Relaxed structures from a DFT study of an O vacancy holding one H in amorphous In-Ga-Zn oxide (In:Ga:Zn = 1:2:1)

They can include metastable forms and reference structures, such as a clean host or a free molecule. Learned potentials proposed many of the starting structures, and made any amorphous part.

A periodic cell (Ga36HIn18O98Zn18, charge +1), relaxed in r2SCAN:
171
Lattice="12.9293 0 0 0 12.9293 0 0 0 12.9293" pbc="T T T"
Zn 5.005 2.262 0.031
O 11.407 5.986 0.027
O 6.075 11.201 0.025
O 7.385 6.389 0.172
Zn 12.534 7.562 0.42
Ga 4.691 12.442 0.407
In 5.649 5.391 0.514
In 9.363 5.915 0.571
Ga 2.388 10.773 0.58
Ga 7.753 11.909 0.613
O 4.439 7.392 0.682
O 0.979 4.158 0.823
In 5.229 9.352 0.781
O 11.439 9.111 1.004
O 0.664 0.7 1.077
O 3.773 4.618 1.067
Ga 11.98 1.565 1.362
O 9.236 7.905 1.426
O 5.032 0.949 1.489
O 10.274 0.949 1.476
In 2.627 6.627 1.481
O 1.088 7.922 1.485
O 3.982 10.959 1.595
O 1.129 10.848 1.892
O 9.163 4.901 2.434
O 7.413 12.258 2.419
O 7.612 2.143 2.507
Ga 0.804 12.547 2.537
O 6.171 4.995 2.634
Zn 7.809 8.188 2.648
O 6.067 8.839 2.587
Ga 10.498 8.827 2.603
Ga 0.858 3.706 2.678
Zn 0.569 9.21 2.792
O 12.331 2.574 2.867
Ga 7.678 3.888 2.916
Ga 6.167 0.963 3.008
Zn 9.23 1.06 3.051
O 2.421 2.886 3.263
In 4.099 4.309 3.253
O 3.124 6.123 3.404
O 8.992 9.636 3.356
O 12.189 12.884 3.444
Zn 3.66 11.448 3.466
O 0.334 5.157 3.648
O 10.943 7.199 3.552
O 4.919 2.455 3.788
O 11.76 9.632 3.844
Ga 8.086 11.14 3.775
O 2.138 12.786 3.794
Ga 9.688 5.885 3.862
Ga 3.295 1.408 4.099
O 4.722 12.923 4.083
Ga 5.506 9.141 4.336
O 8.191 7.001 4.362
O 3.792 9.804 4.433
O 9.399 12.278 4.399
O 0.911 8.203 4.475
Ga 11.873 1.689 4.55
Zn 6.461 5.946 4.551
O 10.04 1.935 4.666
O 6.575 10.625 4.73
O 7.671 4.187 4.8
In 11.386 11.483 4.762
O 6.989 1.023 4.856
In 1.666 6.171 4.947
Ga 11.986 7.937 4.932
Zn 12.052 4.71 5.147
H 5.762 7.737 5.063
O 5.067 4.838 5.3
O 10.174 4.996 5.374
In 6.044 2.915 5.501
O 12.748 2.994 5.565
In 2.314 9.216 5.746
Zn 1.257 12.665 5.735
In 5.942 12.33 5.807
O 2.516 1.436 5.919
O 0.801 10.736 5.93
O 12.314 0.419 5.963
In 8.794 0.849 5.976
O 12.61 6.467 6.02
Ga 8.803 7.584 6.049
O 2.266 4.461 6.089
O 2.937 7.256 6.302
O 10.602 8.178 6.326
Ga 8.739 4.334 6.441
Ga 1.401 2.931 6.471
Zn 3.875 5.335 6.709
O 10.908 11.359 6.765
O 8.148 9.041 6.936
O 7.743 12.228 6.902
O 4.971 1.796 6.995
O 8.212 6.11 7.028
O 4.352 11.96 7.027
O 7.497 2.877 7.103
Ga 3.531 0.632 7.426
Ga 11.34 0.081 7.529
In 10.025 9.798 7.739
O 9.904 1.216 7.766
O 4.99 8.528 7.822
O 1.795 12.569 7.766
In 12.163 7.132 7.932
O 2.523 9.481 7.889
In 0.77 10.706 8.072
O 9.551 4.236 8.175
Ga 3.272 7.613 8.19
Ga 6.762 8.737 8.175
Zn 4.412 10.409 8.174
Ga 6.201 2.212 8.328
O 0.996 2.555 8.25
O 4.049 5.898 8.49
O 1.167 6.904 8.587
O 12.018 9.265 8.568
Ga 7.668 11.88 8.716
Ga 8.807 5.998 8.829
O 6.462 10.448 8.854
O 6.644 0.589 9.024
Ga 1.202 0.872 9.03
Ga 9.764 2.622 9.015
O 12.379 12.778 9.015
O 9.428 11.21 9.101
O 10.552 6.675 9.216
O 3.189 1.124 9.285
O 7.785 7.695 9.294
O 5.345 3.237 9.59
Zn 5.348 5.162 9.649
O 11.394 2.48 9.837
Zn 0.17 3.53 9.757
O 4.033 10.893 10.119
Zn 3.477 2.884 10.186
O 7.648 5.279 10.152
O 3.1 7.968 10.196
O 0.974 10.377 10.23
O 8.458 2.393 10.439
Ga 12.32 9.422 10.45
In 1.372 6.245 10.482
Ga 11.859 0.88 10.647
O 2.008 4.135 10.632
Ga 2.671 9.742 10.615
Zn 3.755 12.729 10.59
O 12.427 5.111 10.716
O 7.667 11.787 10.738
O 0.763 1.106 10.846
Zn 6.061 10.517 10.848
In 7.024 0.839 11.024
Ga 11.151 6.553 11.034
Ga 9.547 11.41 11.023
In 7.249 7.252 11.238
O 12.632 7.773 11.229
O 5.267 6.087 11.321
O 10.823 10.02 11.265
O 10.377 0.137 11.372
Ga 7.77 3.913 11.378
O 5.103 0.575 11.732
Ga 4.052 7.417 11.731
O 9.568 7.481 11.724
O 5.751 8.758 11.672
O 3.181 2.494 12.249
O 2.458 6.196 12.264
O 2.916 9.42 12.426
Zn 1.808 1.102 12.51
O 6.31 3.565 12.457
O 9.211 3.991 12.521
In 9.629 1.869 12.628
O 11.724 2.399 12.634
Ga 2.465 4.206 12.592
Zn 12.255 4.248 12.599
O 2.891 12.327 12.55
Ga 9.962 9.073 12.767
O 8.938 10.669 12.826
O 7.896 0.699 12.875

A periodic cell (Ga36HIn18O98Zn18, charge +1), relaxed in HSE06:
171
Lattice="12.9293 0 0 0 12.9293 0 0 0 12.9293" pbc="T T T"
Zn 5 2.258 0.019
O 11.388 6.001 0.029
O 6.082 11.201 0.023
O 7.389 6.368 0.162
Zn 12.531 7.582 0.41
Ga 4.705 12.444 0.404
In 5.652 5.386 0.504
In 9.359 5.915 0.578
Ga 2.404 10.781 0.577
Ga 7.761 11.915 0.597
O 4.431 7.402 0.678
O 0.992 4.179 0.846
In 5.24 9.351 0.778
O 11.425 9.114 1.007
O 0.655 0.684 1.079
O 3.781 4.628 1.057
Ga 11.986 1.568 1.371
O 9.232 7.899 1.429
O 5.042 0.947 1.483
O 10.281 0.962 1.475
In 2.634 6.627 1.471
O 1.08 7.891 1.498
O 3.997 10.954 1.585
O 1.156 10.844 1.899
O 9.143 4.918 2.443
O 7.406 12.258 2.398
O 7.6 2.151 2.525
Ga 0.799 12.537 2.537
O 6.159 4.992 2.627
O 6.073 8.846 2.579
Ga 10.492 8.819 2.602
Ga 0.862 3.715 2.697
Zn 7.817 8.189 2.667
Zn 0.572 9.199 2.79
O 12.36 2.553 2.883
Ga 7.667 3.896 2.922
Ga 6.154 0.976 3.01
Zn 9.224 1.071 3.041
In 4.1 4.307 3.246
O 2.427 2.896 3.272
O 8.995 9.651 3.342
O 3.088 6.093 3.39
O 12.184 12.862 3.439
Zn 3.655 11.454 3.457
O 10.929 7.203 3.566
O 0.317 5.145 3.678
Ga 8.067 11.141 3.746
O 4.912 2.456 3.792
O 11.755 9.631 3.845
O 2.132 12.792 3.791
Ga 9.676 5.889 3.873
O 4.716 0 4.083
Ga 3.287 1.413 4.107
Ga 5.499 9.152 4.32
O 8.188 7.008 4.383
O 3.787 9.808 4.432
O 9.37 12.277 4.381
O 0.903 8.198 4.486
Ga 11.875 1.685 4.556
Zn 6.45 5.937 4.552
O 10.043 1.907 4.669
O 6.568 10.632 4.718
In 11.332 11.482 4.718
O 7.655 4.193 4.802
O 6.98 1.027 4.865
In 1.651 6.168 4.947
Ga 11.98 7.937 4.938
H 5.755 7.754 5.063
Zn 12.041 4.709 5.186
O 5.051 4.825 5.293
O 10.155 4.985 5.372
In 6.034 2.916 5.503
O 12.729 2.985 5.592
In 2.324 9.197 5.743
Zn 1.256 12.642 5.735
In 5.943 12.331 5.795
O 12.325 0.41 5.944
O 2.512 1.44 5.924
In 8.788 0.834 5.964
O 12.595 6.477 6.038
O 0.836 10.709 5.958
O 2.231 4.469 6.104
Ga 8.81 7.587 6.065
O 2.925 7.251 6.305
O 10.601 8.188 6.327
Ga 8.721 4.342 6.449
Ga 1.39 2.928 6.479
Zn 3.85 5.329 6.701
O 10.877 11.378 6.718
O 7.729 12.239 6.901
O 4.964 1.81 7
O 8.223 6.117 7.042
O 8.171 9.042 6.959
O 4.374 11.976 7.032
O 7.47 2.905 7.103
Ga 3.534 0.636 7.422
Ga 11.342 0.083 7.494
O 9.907 1.22 7.742
In 10.043 9.821 7.719
O 5.022 8.541 7.801
O 1.801 12.561 7.767
In 12.157 7.137 7.945
O 2.559 9.467 7.883
In 0.817 10.681 8.072
O 9.538 4.228 8.177
Ga 3.33 7.626 8.183
Ga 6.784 8.744 8.187
Zn 4.433 10.418 8.177
Ga 6.193 2.219 8.328
O 0.998 2.553 8.259
O 4.078 5.913 8.472
O 1.135 6.905 8.617
O 12.019 9.275 8.557
Ga 7.671 11.884 8.712
Ga 8.809 5.99 8.841
O 6.475 10.449 8.866
O 6.672 0.61 9.026
Ga 1.207 0.867 9.02
Ga 9.76 2.615 9.008
O 12.373 12.781 8.98
O 9.426 11.204 9.092
O 10.556 6.659 9.223
O 3.188 1.115 9.283
O 7.766 7.675 9.307
O 5.328 3.244 9.58
Zn 5.357 5.166 9.648
O 11.386 2.465 9.836
Zn 0.156 3.524 9.77
O 4.038 10.891 10.122
Zn 3.467 2.877 10.186
O 7.664 5.274 10.169
O 3.127 7.972 10.192
O 0.982 10.358 10.209
O 8.468 2.397 10.444
Ga 12.319 9.423 10.437
In 1.366 6.232 10.486
Ga 11.855 0.845 10.591
O 2.002 4.135 10.645
Ga 2.682 9.735 10.612
Zn 3.772 12.729 10.592
O 12.427 5.115 10.736
O 7.681 11.794 10.732
O 0.751 1.074 10.832
Zn 6.076 10.513 10.856
In 7.046 0.838 11.021
Ga 11.15 6.559 11.042
Ga 9.555 11.411 11.015
In 7.25 7.244 11.246
O 12.621 7.782 11.23
O 5.274 6.093 11.324
O 10.832 10.028 11.262
O 10.393 0.132 11.366
Ga 7.78 3.909 11.393
O 5.127 0.575 11.727
Ga 4.052 7.411 11.73
O 9.566 7.494 11.726
O 5.771 8.756 11.691
O 3.168 2.491 12.253
O 2.46 6.199 12.255
O 2.896 9.426 12.421
Zn 1.791 1.089 12.503
O 6.304 3.569 12.451
O 9.204 3.98 12.546
In 9.657 1.87 12.622
Ga 2.463 4.205 12.598
Zn 12.259 4.272 12.629
O 2.907 12.333 12.555
O 11.727 2.431 12.67
Ga 9.962 9.078 12.762
O 8.941 10.671 12.814
O 7.928 0.699 12.857

A periodic cell (Ga36In18O99Zn18), relaxed in r2SCAN:
171
Lattice="12.9293 0 0 0 12.9293 0 0 0 12.9293" pbc="T T T"
Zn 4.992 2.268 0.021
O 11.395 5.981 0.024
O 6.059 11.203 0.032
O 7.389 6.359 0.185
Zn 12.514 7.549 0.448
Ga 4.687 12.453 0.42
In 5.636 5.372 0.507
In 9.37 5.915 0.612
Ga 2.388 10.8 0.608
Ga 7.74 11.921 0.615
O 4.446 7.374 0.689
O 0.95 4.104 0.793
In 5.199 9.355 0.8
O 11.444 9.109 1.043
O 0.65 0.698 1.083
O 3.748 4.604 1.062
Ga 11.962 1.558 1.346
O 9.238 7.92 1.422
O 10.257 0.945 1.472
O 5.03 0.964 1.488
In 2.627 6.634 1.495
O 1.089 7.93 1.482
O 3.98 10.983 1.627
O 1.111 10.86 1.894
O 7.388 12.279 2.415
O 7.617 2.175 2.516
O 9.212 4.907 2.472
O 6.141 4.959 2.606
Zn 7.786 8.177 2.629
O 6.027 8.826 2.615
Ga 10.486 8.835 2.643
Ga 0.788 12.552 2.553
Ga 0.834 3.687 2.66
O 12.294 2.575 2.844
Zn 0.532 9.215 2.782
Ga 7.707 3.924 2.944
Ga 6.169 0.978 3.006
Zn 9.225 1.082 3.059
In 4.042 4.256 3.237
O 2.387 2.84 3.251
O 8.956 9.669 3.309
O 3.143 6.119 3.411
Zn 3.653 11.432 3.504
O 12.18 12.896 3.467
O 0.354 5.151 3.616
O 10.997 7.229 3.573
O 4.902 2.421 3.768
O 11.759 9.68 3.834
Ga 8.082 11.173 3.772
O 2.123 12.767 3.811
Ga 9.73 5.932 3.919
Ga 3.288 1.379 4.107
O 4.712 12.912 4.1
O 8.224 6.972 4.206
Zn 6.231 5.956 4.402
Ga 5.528 9.182 4.375
O 9.395 12.303 4.392
Ga 11.864 1.686 4.546
O 0.928 8.229 4.47
O 3.803 9.795 4.483
O 10.036 1.943 4.672
O 6.988 1.028 4.847
O 7.606 4.223 4.805
O 6.586 10.672 4.75
In 11.377 11.49 4.801
In 1.66 6.178 4.947
Ga 12.014 7.979 4.978
Zn 12.059 4.717 5.146
O 4.955 4.741 5.269
O 6.04 7.696 5.323
O 10.169 4.946 5.377
In 6.027 2.912 5.488
O 12.763 2.989 5.525
In 2.293 9.229 5.776
In 5.93 12.366 5.838
Zn 1.239 12.666 5.763
O 2.506 1.431 5.93
Ga 7.834 7.588 5.911
O 12.306 0.434 5.987
In 8.79 0.866 5.986
O 12.654 6.417 5.997
O 0.777 10.751 5.967
O 2.24 4.476 6.113
O 2.926 7.273 6.325
Ga 8.692 4.38 6.421
Ga 1.393 2.938 6.465
O 10.934 8.325 6.46
Zn 3.868 5.358 6.707
O 10.814 11.426 6.78
O 7.734 12.26 6.925
O 4.985 1.74 6.979
O 8.066 6.101 7.026
O 8.107 9.037 6.972
O 4.323 11.95 7.034
O 7.493 2.862 7.087
Ga 3.513 0.627 7.44
Ga 11.324 0.109 7.553
In 10.037 9.756 7.699
O 9.889 1.251 7.782
O 1.775 12.577 7.801
In 12.158 7.228 7.884
O 2.498 9.498 7.918
O 4.953 8.556 8.01
In 0.754 10.716 8.128
O 0.978 2.569 8.245
O 9.508 4.289 8.162
Ga 3.239 7.619 8.218
Zn 4.371 10.433 8.218
Ga 6.2 2.214 8.312
Ga 6.734 8.803 8.271
O 4.026 5.901 8.5
O 1.149 6.956 8.603
O 12.05 9.374 8.68
Ga 7.686 11.895 8.735
Ga 8.791 6.066 8.788
O 6.437 10.514 8.898
O 6.638 0.604 9.036
Ga 1.172 0.893 9.047
Ga 9.746 2.678 9.001
O 12.353 12.831 9.047
O 9.399 11.122 9.118
O 10.545 6.716 9.203
O 3.175 1.148 9.289
O 7.786 7.736 9.329
O 5.326 3.262 9.544
Zn 5.374 5.193 9.626
Zn 0.159 3.581 9.721
O 11.377 2.54 9.829
O 7.645 5.314 10.146
Zn 3.464 2.927 10.156
O 3.068 7.976 10.247
O 4.03 10.918 10.166
O 1.006 10.428 10.329
O 8.446 2.426 10.431
In 1.342 6.289 10.499
Ga 12.343 9.474 10.528
O 1.992 4.165 10.617
Zn 3.74 12.76 10.599
Ga 11.836 0.962 10.691
O 12.409 5.138 10.712
Ga 2.686 9.758 10.674
O 7.684 11.826 10.759
O 0.751 1.147 10.863
Zn 6.059 10.549 10.889
In 7.02 0.872 11.027
Ga 11.131 6.589 11.019
Ga 9.553 11.412 11.027
O 5.267 6.083 11.324
In 7.27 7.263 11.269
O 12.624 7.794 11.265
O 10.348 0.167 11.361
Ga 7.773 3.948 11.37
O 10.848 10.067 11.35
O 5.101 0.579 11.737
Ga 4.058 7.407 11.741
O 9.564 7.509 11.737
O 5.761 8.763 11.694
O 3.175 2.508 12.224
O 2.441 6.196 12.282
O 6.301 3.562 12.426
Zn 1.8 1.123 12.52
O 9.201 3.997 12.535
O 2.97 9.442 12.485
In 9.59 1.878 12.641
O 11.702 2.374 12.6
Ga 2.442 4.213 12.577
Zn 12.229 4.241 12.568
O 2.885 12.35 12.574
Ga 9.961 9.089 12.809
O 8.918 10.678 12.842
O 7.86 0.721 12.893

A periodic cell (Ga36HIn18O98Zn18, net moment 1 μB), relaxed in r2SCAN:
171
Lattice="12.9293 0 0 0 12.9293 0 0 0 12.9293" pbc="T T T"
Zn 5.059 2.252 0.046
O 11.427 5.947 -0.001
O 7.434 6.306 0.123
O 6.171 11.246 0.108
Zn 12.58 7.496 0.438
Ga 4.753 12.46 0.439
In 5.652 5.364 0.474
In 9.404 5.89 0.617
Ga 2.421 10.815 0.577
O 0.948 4.023 0.743
O 4.476 7.414 0.655
In 5.264 9.38 0.725
Ga 7.871 11.91 0.708
O 0.655 0.647 1.041
O 11.512 9.062 1.012
O 3.677 4.727 1.109
Ga 11.997 1.555 1.294
O 10.294 0.957 1.434
O 9.283 7.885 1.396
O 5.075 0.971 1.526
O 1.125 7.857 1.533
In 2.728 6.668 1.551
O 4.022 10.988 1.583
O 1.183 10.842 1.911
O 7.547 2.277 2.486
O 6.085 4.879 2.479
O 9.168 4.96 2.497
O 6.111 8.884 2.519
O 7.718 12.384 2.525
Ga 0.777 12.535 2.535
Ga 0.898 3.651 2.613
Zn 7.845 8.178 2.642
Ga 10.547 8.804 2.612
O 12.362 2.529 2.81
Zn 0.586 9.192 2.786
Zn 9.123 1.202 2.902
Ga 7.634 4.03 2.998
Ga 6.174 1.083 3.071
O 9.027 9.725 3.124
O 2.483 2.921 3.248
In 4.18 4.326 3.264
Zn 3.604 11.544 3.412
O 11.034 7.18 3.541
O 12.19 12.809 3.494
O 0.473 5.135 3.57
O 3.348 6.266 3.555
O 11.825 9.613 3.825
O 2.127 12.868 3.755
O 4.938 2.473 3.876
Ga 9.682 5.975 3.948
Ga 8.241 11.145 3.876
O 4.719 0.02 4.088
Ga 3.309 1.443 4.121
Ga 5.459 9.258 4.197
O 8.268 7.113 4.26
O 3.738 9.909 4.372
Ga 11.847 1.593 4.482
O 10.013 1.792 4.546
O 0.981 8.171 4.492
O 6.614 10.642 4.693
O 7.012 1.023 4.86
O 7.71 4.087 4.852
Ga 12.044 7.919 4.947
In 11.587 11.372 4.948
O 9.544 11.965 4.865
Zn 12.071 4.689 5.029
In 1.683 6.13 4.982
Zn 4.744 6.815 5.068
O 12.72 2.945 5.447
O 4.893 4.843 5.411
O 10.207 4.94 5.35
In 6.071 3.007 5.564
In 2.321 9.266 5.712
Zn 1.28 12.708 5.747
O 0.831 10.795 5.809
In 5.934 12.339 5.789
O 2.499 1.436 5.931
H 6.158 7.49 5.874
O 12.308 0.434 6.003
In 8.821 0.793 5.962
O 12.684 6.352 5.969
Ga 7.805 7.411 5.977
O 2.134 4.429 6.198
O 3.119 7.266 6.207
Ga 8.767 4.303 6.42
O 11.007 8.297 6.441
Ga 1.289 2.861 6.464
O 8.144 8.951 6.949
O 7.681 12.267 6.944
O 4.947 1.81 6.998
Zn 3.756 4.947 6.987
O 4.332 11.958 7.011
O 8.147 5.982 7.074
O 11.348 11.237 7.058
O 7.51 2.823 7.165
Ga 3.522 0.628 7.442
Ga 11.394 0.097 7.61
In 10.077 9.691 7.697
O 9.91 1.171 7.771
O 2.451 9.461 7.823
O 1.764 12.537 7.788
In 12.202 7.155 7.865
O 4.964 8.552 7.917
In 0.625 10.692 8.015
O 0.96 2.51 8.246
O 9.595 4.209 8.153
Ga 3.269 7.6 8.182
Ga 6.761 8.778 8.241
Zn 4.37 10.427 8.184
Ga 6.197 2.173 8.34
O 1.252 6.871 8.506
O 4.059 5.888 8.55
O 12.082 9.205 8.705
Ga 7.681 11.868 8.729
Ga 8.848 5.985 8.806
O 6.44 10.479 8.87
Ga 9.766 2.605 9.001
O 6.586 0.56 9.078
Ga 1.201 0.842 9.078
O 9.406 11.085 9.073
O 12.391 12.862 9.127
O 10.583 6.659 9.194
O 3.188 1.119 9.295
O 7.782 7.684 9.304
O 5.308 3.264 9.527
Zn 0.177 3.544 9.715
Zn 5.461 5.179 9.655
O 11.389 2.519 9.838
O 7.663 5.267 10.129
O 4.052 10.911 10.129
Zn 3.492 2.899 10.195
O 3.096 7.995 10.197
O 1.012 10.427 10.248
O 8.47 2.383 10.447
In 1.387 6.263 10.443
Ga 12.393 9.433 10.525
O 2.021 4.146 10.613
Ga 2.684 9.772 10.627
Zn 3.775 12.743 10.611
O 12.453 5.125 10.674
O 7.718 11.791 10.731
Ga 11.89 0.983 10.753
O 0.815 1.186 10.891
Zn 6.113 10.542 10.859
Ga 11.171 6.573 11.012
Ga 9.597 11.386 11.003
In 7.053 0.823 11.052
O 10.376 0.144 11.34
O 5.281 6.109 11.322
In 7.31 7.271 11.257
O 12.69 7.754 11.261
O 10.892 10.043 11.323
Ga 7.809 3.929 11.38
Ga 4.027 7.396 11.723
O 9.61 7.503 11.707
O 5.818 8.792 11.659
O 5.13 0.572 11.759
O 3.241 2.549 12.27
O 2.447 6.224 12.252
O 6.297 3.561 12.368
O 2.953 9.45 12.439
Zn 1.863 1.152 12.54
O 11.737 2.335 12.535
O 9.249 3.973 12.523
Zn 12.251 4.214 12.513
In 9.618 1.856 12.585
Ga 2.455 4.246 12.576
O 2.93 12.369 12.568
Ga 10.009 9.069 12.799
O 8.983 10.67 12.822
O 7.906 0.694 12.912

A periodic cell (Ga36HIn18O98Zn18, net moment 1 μB), relaxed in HSE06:
171
Lattice="12.9293 0 0 0 12.9293 0 0 0 12.9293" pbc="T T T"
Zn 5.055 2.251 0.035
O 7.44 6.279 0.104
O 6.187 11.253 0.122
Zn 12.577 7.504 0.427
Ga 4.775 12.463 0.444
In 5.656 5.361 0.465
In 9.4 5.885 0.624
O 4.465 7.431 0.647
Ga 2.441 10.824 0.58
In 5.282 9.383 0.722
Ga 7.892 11.915 0.697
O 0.951 4.041 0.759
O 0.648 0.629 1.039
O 11.502 9.057 1.016
O 3.681 4.744 1.095
Ga 12.007 1.559 1.285
O 10.305 0.978 1.422
O 9.278 7.876 1.392
O 5.089 0.973 1.526
In 2.738 6.671 1.545
O 1.119 7.822 1.544
O 4.04 10.986 1.579
O 1.208 10.839 1.917
O 7.533 2.28 2.503
O 6.072 4.867 2.466
O 9.145 4.972 2.502
O 6.112 8.884 2.512
O 7.774 12.371 2.511
Ga 0.774 12.525 2.534
Ga 0.896 3.656 2.626
Ga 10.544 8.79 2.613
Zn 7.847 8.166 2.654
O 12.387 2.504 2.813
Zn 0.585 9.181 2.777
Zn 9.107 1.181 2.876
Ga 7.622 4.033 3.005
Ga 6.146 1.121 3.09
O 9.031 9.702 3.135
O 2.489 2.933 3.248
In 4.177 4.332 3.261
Zn 3.606 11.552 3.409
O 3.32 6.247 3.543
O 12.194 12.786 3.499
O 0.456 5.121 3.596
O 11.018 7.179 3.56
O 2.123 12.874 3.75
O 11.826 9.605 3.825
O 4.925 2.485 3.893
Ga 8.251 11.133 3.861
Ga 9.669 5.972 3.958
O 4.711 0.037 4.091
Ga 3.294 1.45 4.129
Ga 5.462 9.27 4.186
O 8.257 7.106 4.276
O 3.745 9.923 4.387
Ga 11.844 1.581 4.476
O 10.01 1.748 4.529
O 0.978 8.167 4.5
O 6.615 10.655 4.675
O 7.004 1.024 4.869
O 7.691 4.085 4.855
In 11.584 11.361 4.94
O 9.542 11.93 4.876
In 1.667 6.128 4.981
Ga 12.041 7.918 4.952
Zn 12.06 4.683 5.065
Zn 4.735 6.808 5.072
O 10.186 4.923 5.345
O 4.878 4.84 5.408
O 12.703 2.93 5.458
In 6.059 3.016 5.576
In 2.325 9.254 5.703
Zn 1.276 12.697 5.749
O 0.839 10.778 5.823
In 5.936 12.337 5.776
In 8.826 0.759 5.939
O 2.491 1.439 5.933
H 6.161 7.512 5.916
O 12.312 0.426 5.991
O 12.677 6.358 5.982
Ga 7.804 7.416 5.99
O 2.106 4.433 6.204
O 3.109 7.261 6.203
Ga 8.744 4.308 6.427
Ga 1.276 2.859 6.464
O 11.022 8.309 6.452
O 7.668 12.278 6.943
O 4.929 1.835 7.011
Zn 3.731 4.954 6.98
O 8.161 8.948 6.966
O 11.34 11.243 7.038
O 4.353 11.977 7.015
O 8.156 5.99 7.081
O 7.47 2.87 7.178
Ga 3.524 0.634 7.44
Ga 11.394 0.098 7.59
O 9.909 1.174 7.743
In 10.086 9.708 7.684
O 2.464 9.452 7.805
O 1.765 12.529 7.786
In 12.197 7.167 7.871
O 4.977 8.565 7.91
In 0.652 10.675 8.008
O 0.963 2.508 8.248
O 9.583 4.201 8.152
Ga 3.29 7.613 8.181
Ga 6.771 8.781 8.246
Zn 4.383 10.437 8.186
Ga 6.181 2.187 8.349
O 4.06 5.902 8.537
O 1.228 6.883 8.53
O 12.089 9.222 8.697
Ga 7.684 11.873 8.724
Ga 8.848 5.978 8.812
O 6.453 10.479 8.876
Ga 9.759 2.598 8.99
O 6.612 0.584 9.081
Ga 1.2 0.837 9.067
O 9.404 11.081 9.065
O 12.387 12.874 9.105
O 10.586 6.648 9.195
O 3.183 1.107 9.294
O 7.758 7.665 9.31
O 5.285 3.274 9.529
Zn 0.162 3.543 9.714
Zn 5.45 5.187 9.658
O 11.38 2.511 9.829
O 7.677 5.263 10.141
O 4.056 10.911 10.129
Zn 3.475 2.89 10.198
O 3.112 8.005 10.197
O 1.022 10.415 10.229
In 1.374 6.252 10.443
O 8.479 2.386 10.453
Ga 12.397 9.437 10.515
O 2.01 4.147 10.625
Ga 2.692 9.774 10.629
Zn 3.796 12.744 10.614
Ga 11.892 0.971 10.725
O 12.45 5.13 10.681
O 7.733 11.798 10.723
O 0.811 1.159 10.881
Zn 6.141 10.538 10.862
Ga 11.166 6.582 11.013
Ga 9.61 11.387 10.994
In 7.074 0.82 11.051
O 10.39 0.142 11.334
O 5.283 6.122 11.326
In 7.314 7.268 11.261
O 12.681 7.759 11.257
O 10.906 10.051 11.321
Ga 7.816 3.93 11.393
Ga 4.009 7.383 11.725
O 9.608 7.519 11.7
O 5.862 8.802 11.684
O 5.154 0.572 11.759
O 2.442 6.227 12.238
O 3.229 2.549 12.276
O 6.295 3.567 12.367
O 2.94 9.46 12.437
Zn 1.855 1.137 12.534
O 11.748 2.347 12.536
O 9.246 3.962 12.541
Zn 12.251 4.228 12.525
In 9.64 1.858 12.573
Ga 2.449 4.246 12.58
O 2.954 12.375 12.578
Ga 10.011 9.071 12.793
O 8.993 10.671 12.807
O 7.935 0.694 12.896
O 11.407 5.954 12.922
